Relaxed structures: amorphous Si15Te85

A learned potential made each cell by melting and quenching, and set its density. DFT then relaxed only the atoms.

A cell of the glass (12 Si and 68 Te atoms), relaxed in r2SCAN-D3:
80
Lattice="14.2861 0 0 0 14.2861 0 0 0 14.2861" pbc="T T T"
Si 12.227 4.58 0.039
Te 6.909 9.034 0.332
Te 1.529 2.918 0.643
Te 10.914 12.785 0.801
Te 4.824 13.285 0.766
Te 12.681 8.614 0.892
Te 7.83 13.003 0.864
Te 4.439 6.108 1.19
Te 2.115 9.567 1.179
Te 0.473 12.372 1.613
Te 13.905 4.49 1.913
Te 13.193 0.37 2.31
Te 9.779 2.431 2.59
Te 7.033 2.094 2.696
Te 9.909 9.506 2.669
Te 7.792 5.979 2.821
Si 10.759 11.834 3.098
Te 4.99 9.899 3.244
Te 3.838 4.717 3.536
Te 3.004 0.026 3.629
Te 1.336 8.248 3.602
Si 6.29 4.261 3.847
Te 11.67 6.138 3.912
Te 13.01 11.885 4.321
Te 0.546 1.436 4.4
Te 7.031 13.132 4.562
Si 9.365 5.577 4.803
Si 10.784 8.383 4.76
Si 3.102 9.517 4.886
Te 9.717 13.142 4.981
Te 6.703 10.489 5.311
Te 4.205 1.695 5.474
Te 12.127 1.895 5.615
Te 0.227 5.425 5.664
Te 2.281 11.765 5.749
Te 12.341 9.801 6.086
Te 9.177 3.434 6.15
Te 6.528 4.376 6.388
Te 9.064 7.513 6.38
Te 3.895 7.982 6.722
Te 2.425 4.564 7.188
Te 4.873 14.238 7.557
Si 12.878 2.63 7.861
Te 12.843 5.211 7.917
Te 0.851 10.618 7.851
Te 12.152 13.149 8.439
Te 7.327 0.771 8.504
Te 0.816 1.562 8.472
Te 4.947 9.838 8.467
Te 9.375 10.31 9.025
Te 1.405 5.64 9.522
Te 11.219 1.911 9.652
Te 1.929 12.352 9.687
Si 14.173 13.902 9.799
Te 4.079 2.801 9.992
Te 12.968 8.477 9.983
Te 7.723 4.627 10.127
Te 10.3 7.902 10.06
Te 4.052 6.274 10.229
Si 6.508 2.368 10.348
Si 10.989 11.818 10.283
Te 3.38 8.97 10.593
Te 11.236 4.507 10.778
Te 5.851 12.058 11.476
Te 9.726 13.554 11.612
Te 12.688 10.611 11.718
Te 2.961 0.836 11.883
Te 13.606 4.227 12.237
Te 13.601 0.029 12.251
Te 6.93 1.654 12.733
Te 5.725 7.356 12.746
Si 5.16 14.152 12.728
Te 7.715 5.322 12.799
Si 8.035 12.066 12.767
Te 8.928 9.725 12.924
Te 1.502 12.833 13.243
Te 3.083 4.617 13.508
Te 0.754 7.959 13.733
Te 10.961 6.776 14.087
Te 10.519 2.69 14.212

A cell of the glass (12 Si and 68 Te atoms), relaxed in r2SCAN-D3:
80
Lattice="14.2861 0 0 0 14.2861 0 0 0 14.2861" pbc="T T T"
Te 11.166 0.113 0.149
Te 7.561 0.674 0.101
Si 10.487 10.023 0.494
Te 1.278 4.555 0.717
Si 7.876 7.667 0.703
Te 13.914 0.167 0.78
Te 1.723 10.884 0.957
Si 13.705 11.955 1.066
Te 10.524 2.61 1.179
Te 8.66 11.593 1.178
Te 3.312 1.347 1.285
Te 6.738 9.609 1.838
Te 13.465 7.427 2.058
Te 4.964 13.53 2.101
Si 11.69 9.238 2.369
Te 9.103 6.358 2.563
Te 13.803 3.314 2.856
Te 2.877 7.019 2.908
Te 3.815 3.226 3.233
Te 5.67 6.684 3.171
Te 12.527 11.452 3.244
Te 7.631 2.685 3.34
Te 10.05 8.456 4.113
Te 9.332 0.68 4.204
Te 12.293 5.089 4.341
Te 1.195 14.185 4.41
Te 12.893 0.783 4.685
Te 2.631 10.651 4.838
Te 1.612 3.504 4.941
Te 4.67 14.268 4.948
Si 3.112 8.195 5.101
Te 6.305 12.051 5.303
Te 6.4 3.82 5.562
Te 5.56 8.014 5.659
Si 8.17 13.601 6.011
Te 8.477 5.36 6.518
Te 1.534 7.033 6.706
Te 10.226 12.235 6.697
Te 13.775 10.636 6.868
Te 12.88 3.84 6.951
Te 1.763 14.074 7.171
Te 3.231 2.678 7.535
Te 3.526 10.473 7.464
Te 13.297 0.081 7.739
Te 7.238 0.844 7.773
Te 12.356 6.462 7.906
Si 1.325 9.251 7.911
Te 4.659 5.225 7.962
Te 7.215 10.074 8.486
Te 9.725 1.965 8.663
Si 8.464 4.196 8.744
Si 9.401 11.222 8.872
Si 13.123 10.669 9.306
Te 4.996 13.625 9.504
Te 10.964 9.393 9.625
Te 1.632 3.187 9.753
Te 6.202 3.93 9.858
Te 12.326 3.068 9.98
Si 11.743 5.484 10.167
Te 2.547 12.525 10.198
Te 12.961 13.006 10.247
Te 5.34 8.108 10.266
Te 0.599 9.14 10.319
Si 6.514 11.718 10.326
Te 9.251 5.867 10.454
Te 8.81 12.683 10.848
Te 3.314 6.518 11.334
Te 3.293 2.223 11.702
Te 8.295 1.935 12.001
Te 5.49 10.341 12.155
Te 1.88 14.234 12.319
Te 12.609 6.258 12.453
Te 14.161 3.926 12.759
Te 9.79 3.987 13.161
Te 9.457 8.389 13.168
Te 5.487 13.462 13.33
Te 12.205 11.272 13.394
Te 3.876 7.082 13.948
Te 6.42 5.797 14.077
Te 0.606 8.585 14.205

A cell of the glass (12 Si and 68 Te atoms), relaxed in r2SCAN-D3:
80
Lattice="14.2861 0 0 0 14.2861 0 0 0 14.2861" pbc="T T T"
Te 3.054 5.555 0.165
Te 0.199 9.461 0.495
Si 6.192 10.345 0.514
Te 8.917 1.626 0.911
Si 0.852 11.876 0.866
Te 6.699 12.782 0.933
Te 13.202 3.703 1
Te 1.678 1.862 1.529
Te 9.407 12.236 1.468
Te 3.206 12.037 1.734
Te 9.3 4.202 1.769
Te 6.527 6.888 1.929
Te 13.856 6.139 2.139
Si 4.484 5.394 2.23
Te 13.348 12.93 2.312
Te 5.762 3.286 2.547
Si 5.593 9.19 2.464
Te 4.037 1.041 2.724
Te 10.59 9.241 2.728
Te 3.114 9.326 2.941
Te 11.499 6.711 3.546
Te 9.626 13.902 3.643
Te 3.585 6.558 4.277
Te 7.023 10.009 4.418
Te 0.26 12.106 4.652
Te 6.633 0.39 4.904
Te 12.964 1.565 4.932
Te 13.84 9.454 4.931
Si 11.305 9.937 5.076
Te 1.314 5.235 5.182
Te 5.561 12.021 5.534
Te 12.418 4.143 5.672
Te 6.947 5.708 5.838
Te 10.74 12.273 5.941
Te 4.807 2.147 6.333
Te 0.896 0.941 6.444
Te 8.826 2.084 6.463
Te 10.051 8.305 6.595
Si 6.796 3.509 7.074
Te 3.575 8.607 7.161
Te 10.427 4.146 7.62
Te 2.447 4.703 7.659
Te 6.007 7.378 7.843
Te 1.333 10.897 7.816
Te 13.685 7.497 7.938
Si 1.909 7.089 8.442
Te 14.167 13.563 8.425
Si 9.623 9.882 8.521
Te 11.857 11.111 8.478
Te 7.518 11.33 8.475
Te 3.974 13.535 8.463
Te 12.038 1.297 8.784
Te 7.265 4.057 9.532
Te 10.202 13.847 9.562
Te 6.069 0.524 9.745
Te 13.006 5.63 9.825
Te 2.975 11.343 9.965
Te 2.128 1.358 10.224
Te 9.61 8.151 10.361
Te 4.709 4.548 10.458
Si 4.429 2.068 10.887
Te 2.181 7.6 10.859
Te 7.71 11.8 11.22
Te 5.638 8.207 11.41
Te 14.168 11.366 11.447
Si 7.847 9.339 11.69
Te 1.406 3.549 11.824
Te 10.706 3.253 12.111
Te 13.766 7.02 12.093
Te 10.657 13.446 12.362
Te 8.069 2.414 12.674
Te 12.667 0.961 12.792
Te 0.957 13.349 13.025
Te 4.346 10.009 13.109
Te 4.787 1.597 13.339
Te 12.35 10.638 13.435
Te 11.134 6.953 13.54
Si 2.801 3.1 13.893
Te 8.409 9.278 14.143
Si 11.056 4.62 14.266

A cell of the glass (12 Si and 68 Te atoms), relaxed in r2SCAN-D3:
80
Lattice="14.2861 0 0 0 14.2861 0 0 0 14.2861" pbc="T T T"
Te 7.641 8.709 0.362
Te 13.659 11.066 0.358
Te 11.194 13.901 0.367
Te 9.989 10.059 0.846
Te 0.177 1.668 0.92
Si 0.6 8.929 1.027
Te 13.554 5.086 1.609
Te 3.655 6.579 1.616
Te 2.139 3.453 1.74
Te 8.024 6.392 1.825
Te 4.172 1.527 1.872
Te 2.803 9.646 2.046
Te 9.128 1.799 2.395
Te 13.231 7.717 2.507
Te 1.561 12.124 2.687
Si 9.074 11.091 2.938
Te 6.768 12.116 2.909
Te 10.901 12.69 3.715
Te 7.399 3.476 3.791
Te 4.253 5.425 4.048
Te 8.678 9.101 4.489
Te 11.21 4.981 4.705
Te 9.662 0.585 4.863
Te 13.771 1.439 4.907
Te 3.261 12.59 4.854
Si 6.763 10.652 4.977
Te 12.985 10.472 5.206
Te 4.621 9.33 5.414
Te 0.741 5.112 5.558
Te 6.032 6.907 5.575
Te 3.321 2.487 5.906
Si 13.003 3.652 5.898
Te 5.345 0.668 6.103
Te 8.948 3.79 6.071
Te 0.925 9.206 6.232
Si 1.249 1.2 6.718
Te 7.287 12.168 6.947
Si 14.242 7.011 7.055
Te 1.705 13.01 7.118
Te 11.727 7.142 7.198
Si 11.867 10.99 7.433
Te 12.257 13.444 7.929
Te 8.29 8.186 7.974
Te 6.997 1.996 8.051
Te 12.17 3.186 8.18
Te 3.413 7.05 8.184
Te 9.347 10.78 8.286
Te 4.166 9.7 8.67
Te 9.694 14.234 8.699
Te 0.482 2.131 8.976
Te 5.589 4.17 8.984
Te 12.268 9.183 9.145
Te 0.968 6.686 9.357
Te 3.21 0.98 9.852
Te 5.299 12.719 10.13
Te 9.249 5.067 10.182
Te 8.087 7.601 10.684
Te 1.128 12.519 10.711
Si 4.482 2.904 10.857
Te 10.08 1.667 11.087
Te 3.755 9.374 11.485
Te 6.842 10.687 11.523
Te 13.409 4.437 11.626
Si 3.442 11.866 11.619
Te 9.276 11.938 11.823
Te 13.869 10.606 11.861
Te 3.083 4.699 12.019
Si 10.99 5.125 11.979
Te 12.198 0.268 12.057
Te 5.95 1.71 12.499
Te 1.535 1.33 12.778
Te 11.324 7.379 13.051
Te 1.202 7.527 13.314
Te 5.009 6.074 13.428
Si 13.446 6.073 13.546
Si 3.863 0.787 13.758
Te 10.445 3.445 13.814
Te 8.58 13.607 13.947
Te 3.943 12.551 13.995
Te 7.841 4.416 14.178

A cell of the glass (12 Si and 68 Te atoms), relaxed in r2SCAN-D3:
80
Lattice="14.2861 0 0 0 14.2861 0 0 0 14.2861" pbc="T T T"
Te 4.37 13.086 0.136
Te 4.584 2.966 0.194
Si 9.711 13.121 0.165
Te 5.791 8.54 0.545
Te 0.314 13.608 0.859
Te 13.846 10.813 0.966
Te 12.192 6.089 1.094
Te 1.296 2.424 1.216
Si 11.933 3.501 1.192
Te 1.954 7.409 1.196
Si 4.721 0.864 1.618
Te 3.488 9.667 1.597
Te 9.51 3.245 1.909
Te 4.986 4.651 2.411
Te 10.536 13.081 2.544
Te 9.503 8.894 2.624
Si 6.967 8.99 2.743
Te 6.823 0.795 3
Te 13.387 2.531 3.004
Te 2.816 1.002 3.269
Te 2.261 5.72 3.324
Te 6.633 11.394 3.407
Si 9.148 11.232 3.574
Te 1.718 11.783 3.69
Te 9.327 5.222 3.829
Te 13.684 6.503 4.047
Te 5.802 7.464 4.387
Te 12.256 9.817 4.973
Te 10.843 1.715 5.089
Te 14.034 13.087 5.117
Te 5.199 0.347 5.283
Te 2.19 9.8 5.545
Te 5.112 4.054 5.656
Te 8.644 3.179 5.847
Te 10.11 11.414 5.905
Te 2.337 3.561 6.15
Te 12.839 5.597 6.498
Te 9.458 7.298 6.526
Te 12.831 2.843 6.709
Te 6.931 8.498 6.66
Te 7.202 13.175 6.726
Te 1.674 13.861 6.957
Te 13.006 8.851 7.414
Si 1.87 11.376 7.523
Te 8.281 1.051 8.083
Te 6.187 5.016 8.08
Te 2.716 7.333 8.163
Si 2.726 3.426 8.638
Te 4.143 1.342 8.845
Te 14.022 10.948 8.842
Te 4.026 11.231 8.835
Si 3.926 5.369 9.215
Te 9.773 6.672 9.234
Te 7.671 10.644 9.416
Te 0.429 3.499 9.629
Te 9.944 3.518 9.597
Te 12.438 0.699 9.74
Si 3.722 8.941 9.865
Te 10.083 9.502 9.881
Te 5.988 8.099 10.636
Te 10.38 13.279 10.605
Te 7.461 3.443 10.656
Te 6.326 13.281 10.879
Te 0.316 13.967 11.106
Te 0.275 7.608 11.438
Te 4.059 0.589 11.566
Te 4.432 5.843 11.605
Te 2.285 9.37 11.922
Te 1.927 3.324 11.983
Te 11.355 6.427 12.698
Si 11.426 12.939 12.886
Te 12.17 10.541 13.047
Te 12.095 2.441 13.139
Te 0.43 5.441 13.114
Te 8.69 6.963 13.072
Si 13.23 0.098 13.193
Te 8.025 4.328 13.307
Si 6.692 13.062 13.344
Te 8.265 11.156 13.798
Te 8.057 0.767 14.094

A cell of the glass (12 Si and 68 Te atoms), relaxed in r2SCAN-D3:
80
Lattice="14.2861 0 0 0 14.2861 0 0 0 14.2861" pbc="T T T"
Te 0.71 12.241 0.196
Si 13.149 13.954 0.507
Te 0.38 5.743 0.575
Te 6.338 7.693 0.552
Te 0.591 8.526 0.607
Te 3.918 3.895 0.802
Si 4.362 14.187 0.787
Te 8.082 5.633 1.179
Te 6.57 0.799 1.563
Te 14.146 1.702 1.642
Te 7.734 9.835 1.817
Te 11.399 12.738 1.89
Te 11.191 8.547 2.27
Te 10.117 0.823 2.485
Te 4.397 6.657 2.501
Si 5.083 2.566 2.604
Si 1.466 12.356 2.636
Te 11.2 4.448 2.731
Si 3.36 13.711 2.837
Te 2.791 10.167 2.855
Si 12.155 2.135 3.189
Te 4.85 11.892 3.784
Te 13.403 7.844 3.869
Te 6.422 4.235 3.97
Te 9.185 7.651 4.009
Te 3.401 1.511 4.2
Te 8.669 11.764 4.318
Te 13.94 12.624 4.35
Si 12.654 5.492 4.53
Te 2.103 6.263 4.508
Te 0.399 3.98 4.718
Te 5.105 8.326 4.926
Te 7.904 2.311 5.33
Si 9.564 9.683 5.464
Te 12.597 1.854 5.606
Te 10.302 13.621 5.757
Te 7.008 6.924 6.444
Te 11.918 9.948 6.364
Te 1.425 12.793 6.463
Te 11.419 5.547 6.716
Te 1.856 9.71 6.706
Te 5.778 1.728 7.033
Te 3.154 5.903 7.13
Te 5.491 12.638 7.146
Te 1.242 1.296 7.315
Te 4.605 9.982 7.391
Te 8.155 9.211 7.534
Te 10.646 11.894 7.918
Te 13.373 7.027 8.016
Te 0.933 4.927 8.384
Te 6.076 3.679 8.964
Te 3.244 1.107 9.178
Te 12.905 2.229 9.366
Te 1.214 9.526 9.419
Te 6.859 12.483 9.546
Te 9.316 1.11 9.6
Te 10.632 8.884 9.885
Te 10.214 5.122 10.009
Te 0.314 12.107 10.179
Si 7.197 2.116 10.552
Si 10.832 2.802 10.708
Te 2.88 12.99 10.68
Te 6.838 7.091 10.85
Te 5.875 0.091 11.344
Te 14.256 0.895 11.371
Te 8.373 9.299 11.452
Si 8.51 5.439 11.822
Te 10.62 12.873 11.813
Te 12.498 8.789 11.956
Te 3.17 6.418 12.137
Te 0.626 5.315 12.154
Si 12.214 0.321 12.745
Te 7.266 3.418 12.701
Te 2.315 8.932 12.664
Te 11.107 2.546 13.189
Te 11.288 10.728 13.516
Te 3.212 1.564 13.579
Te 9.973 6.402 13.624
Te 4.586 11.96 13.883
Te 7.32 11.625 14.014
